Relaxed point defects in GeSi3 (R-3m)

Each is one defect in a periodic cell, named by the atoms that it adds and removes. Nearby atoms may have rearranged, and its site needn't be the most stable one. Unless it was free, the lattice is the bulk crystal's, which may come from another functional.

One interstitial Si atom (Ge12Si37, charge +2), loosely relaxed in r2SCAN+rVV10:
49
Lattice="7.7556 -4.4777 3.1646 0 -8.9554 -3.1646 3.8778 6.7166 -9.4939" pbc="T T T"
Ge 3.78 -2.295 -11.531
Si 5.778 -3.467 -10.739
Si 3.747 0.032 -10.743
Si 5.781 -1.105 -9.91
Si 9.586 -3.34 -8.386
Si 5.788 3.271 -8.387
Si 5.732 -3.405 -8.332
Si 3.8 -0.048 -8.325
Ge 7.767 0 -8.275
Ge 7.692 -4.512 -7.562
Ge 3.834 2.214 -7.557
Si 3.803 -4.492 -7.539
Si 9.713 -1.162 -7.521
Si 7.722 2.271 -7.522
Si 5.752 -1.157 -7.446
Si 9.66 -7.858 -5.183
Si 5.758 -7.849 -5.16
Si 3.843 -4.52 -5.18
Si 1.906 -1.123 -5.191
Si 9.631 -1.142 -5.177
Si 7.705 2.188 -5.177
Ge 7.719 -4.49 -5.141
Si 5.807 -1.124 -5.076
Ge 3.84 2.203 -5.139
Ge 7.714 -8.979 -4.405
Si 9.65 -5.663 -4.374
Si 1.922 -5.649 -4.408
Si 5.763 -5.626 -4.39
Ge 3.842 -2.266 -4.399
Si 7.728 -2.244 -4.355
Si 1.879 1.081 -4.38
Si 9.602 1.061 -4.364
Si 5.796 1.098 -4.347
Si 3.854 -9.019 -2.052
Si 1.877 -5.6 -2.054
Si 5.924 -5.536 -2.063
Ge 7.726 -8.973 -1.99
Ge 3.855 -2.269 -1.982
Si 7.734 -2.276 -2.006
Si 1.913 1.1 -2.037
Ge 3.963 -6.679 -1.293
Si 5.769 -10.106 -1.228
Si 7.756 -6.72 -1.222
Si 1.886 -3.399 -1.225
Si 5.818 -3.367 -1.202
Si 3.82 0.003 -1.242
Si 7.725 -6.778 1.128
Si 5.758 -3.367 1.145
Ge 7.714 -4.512 1.876

One interstitial Si atom (Ge12Si37, charge +4), relaxed in r2SCAN+rVV10:
49
Lattice="7.7556 -4.4777 3.1646 0 -8.9554 -3.1646 3.8778 6.7166 -9.4939" pbc="T T T"
Ge 3.841 -2.244 -11.454
Si 5.822 -3.281 -10.629
Si 3.834 0.004 -10.637
Si 6.776 1.676 -9.489
Si 5.792 -3.364 -8.294
Si 9.693 -3.374 -8.328
Si 3.833 -0.041 -8.299
Si 7.718 -6.75 -8.211
Ge 7.753 -0.12 -8.161
Si 5.727 3.431 -8.233
Ge 7.743 -4.477 -7.522
Si 3.862 -4.448 -7.523
Si 5.703 -1.163 -7.464
Si 9.796 -1.189 -7.467
Ge 3.811 2.191 -7.497
Si 7.825 2.342 -7.415
Si 3.909 -4.492 -5.179
Si 1.931 -1.093 -5.159
Si 5.814 -7.828 -5.133
Si 9.708 -7.821 -5.145
Ge 7.763 -4.476 -5.106
Si 5.844 -1.102 -5.116
Si 9.646 -1.094 -5.129
Ge 3.879 2.246 -5.085
Ge 7.766 -8.962 -4.39
Si 3.883 -8.914 -4.361
Si 1.992 -5.594 -4.449
Si 5.803 -5.611 -4.376
Ge 3.859 -2.252 -4.405
Si 1.918 1.106 -4.354
Si 9.689 -5.625 -4.338
Si 7.745 -2.23 -4.338
Si 5.807 1.094 -4.312
Si 9.664 1.107 -4.328
Si 1.832 -5.628 -2.079
Si 3.891 -9.079 -2.027
Ge 7.769 -8.955 -1.976
Si 5.917 -5.535 -2.031
Si 7.786 -2.251 -1.993
Ge 3.964 -2.212 -1.989
Si 1.972 1.128 -2.003
Ge 3.992 -6.782 -1.33
Si 1.926 -3.255 -1.262
Si 5.837 -10.078 -1.171
Si 7.787 -6.708 -1.207
Si 5.882 -3.353 -1.195
Si 7.695 -6.687 1.136
Si 5.842 -3.32 1.143
Ge 7.776 -4.449 1.965

One interstitial Si atom (Ge12Si37, charge -2), loosely relaxed in r2SCAN+rVV10:
49
Lattice="7.7556 -4.4777 3.1646 0 -8.9554 -3.1646 3.8778 6.7166 -9.4939" pbc="T T T"
Ge 3.91 -2.162 -11.443
Si 5.837 -3.367 -10.676
Si 3.896 0.108 -10.703
Si 9.689 -3.396 -8.376
Si 3.815 -0.033 -8.367
Si 5.798 -3.354 -8.322
Ge 7.674 0.015 -8.317
Si 5.831 3.373 -8.316
Si 9.654 -1.154 -7.729
Ge 7.74 -4.544 -7.586
Si 3.882 -4.455 -7.508
Si 5.722 -1.134 -7.544
Ge 3.896 2.183 -7.5
Si 7.766 2.27 -7.522
Si 10.696 -0.562 -5.807
Si 9.717 -7.851 -5.177
Si 1.966 -7.819 -5.153
Ge 7.738 -4.558 -5.156
Si 3.872 -4.509 -5.168
Si 1.907 -1.066 -5.173
Si 5.744 -1.125 -5.191
Si 7.747 2.138 -5.186
Si 5.808 -7.865 -5.122
Ge 3.926 2.207 -5.044
Ge 7.763 -8.998 -4.376
Si 1.954 -5.609 -4.352
Si 5.774 -5.646 -4.359
Ge 3.814 -2.246 -4.377
Si 9.686 1.119 -4.383
Si 3.869 -8.936 -4.35
Si 9.708 -5.631 -4.335
Si 7.535 -2.337 -4.336
Si 5.876 1.044 -4.296
Si 1.909 1.121 -4.337
Si 9.406 -1.199 -3.781
Si 3.87 -8.995 -1.994
Ge 7.763 -8.951 -1.954
Si 5.817 -5.594 -2.006
Si 1.927 -5.524 -2.005
Si 7.693 -2.325 -1.986
Ge 3.865 -2.237 -1.944
Si 5.799 -10.112 -1.218
Ge 3.846 -6.714 -1.245
Si 7.756 -6.67 -1.247
Si 5.788 -3.409 -1.151
Si 1.888 -3.329 -1.177
Si 7.727 -6.738 1.1
Si 5.805 -3.378 1.192
Ge 7.771 -4.478 1.943

One interstitial Si atom (Ge12Si37, charge -1, atomic moments summing to 0.3 μB), loosely relaxed in r2SCAN+rVV10:
49
Lattice="7.7556 -4.4777 3.1646 0 -8.9554 -3.1646 3.8778 6.7166 -9.4939" pbc="T T T"
Ge 3.922 -2.161 -11.459
Si 5.835 -3.366 -10.675
Si 3.894 0.1 -10.698
Si 9.694 -3.397 -8.374
Si 3.826 -0.051 -8.363
Si 5.799 -3.355 -8.321
Ge 7.684 0.016 -8.314
Si 5.83 3.384 -8.332
Si 9.661 -1.156 -7.731
Ge 7.747 -4.533 -7.576
Si 9.701 -7.794 -7.53
Si 3.878 -4.453 -7.509
Si 5.746 -1.137 -7.531
Ge 3.937 2.158 -7.485
Si 7.754 2.266 -7.519
Si 10.71 -0.555 -5.789
Si 9.708 -7.855 -5.162
Si 1.958 -7.82 -5.155
Ge 7.744 -4.552 -5.153
Si 3.866 -4.502 -5.163
Si 1.908 -1.075 -5.174
Si 5.761 -1.12 -5.177
Si 7.742 2.15 -5.182
Si 5.794 -7.856 -5.126
Ge 3.909 2.212 -5.034
Ge 7.745 -8.999 -4.383
Si 3.863 -8.938 -4.351
Si 1.95 -5.608 -4.354
Si 5.772 -5.633 -4.364
Ge 3.823 -2.241 -4.374
Si 9.707 -5.63 -4.337
Si 7.554 -2.338 -4.324
Si 1.892 1.117 -4.343
Si 5.869 1.054 -4.299
Si 9.464 -1.199 -3.787
Si 3.871 -8.994 -1.996
Ge 7.758 -8.955 -1.964
Si 5.808 -5.598 -2.011
Si 1.923 -5.537 -2.008
Si 7.665 -2.329 -1.977
Ge 3.855 -2.239 -1.946
Si 7.751 -6.672 -1.264
Si 5.796 -10.112 -1.217
Ge 3.846 -6.723 -1.242
Si 1.877 -3.338 -1.192
Si 5.77 -3.418 -1.147
Si 7.723 -6.742 1.074
Si 5.79 -3.377 1.19
Ge 7.758 -4.487 1.929
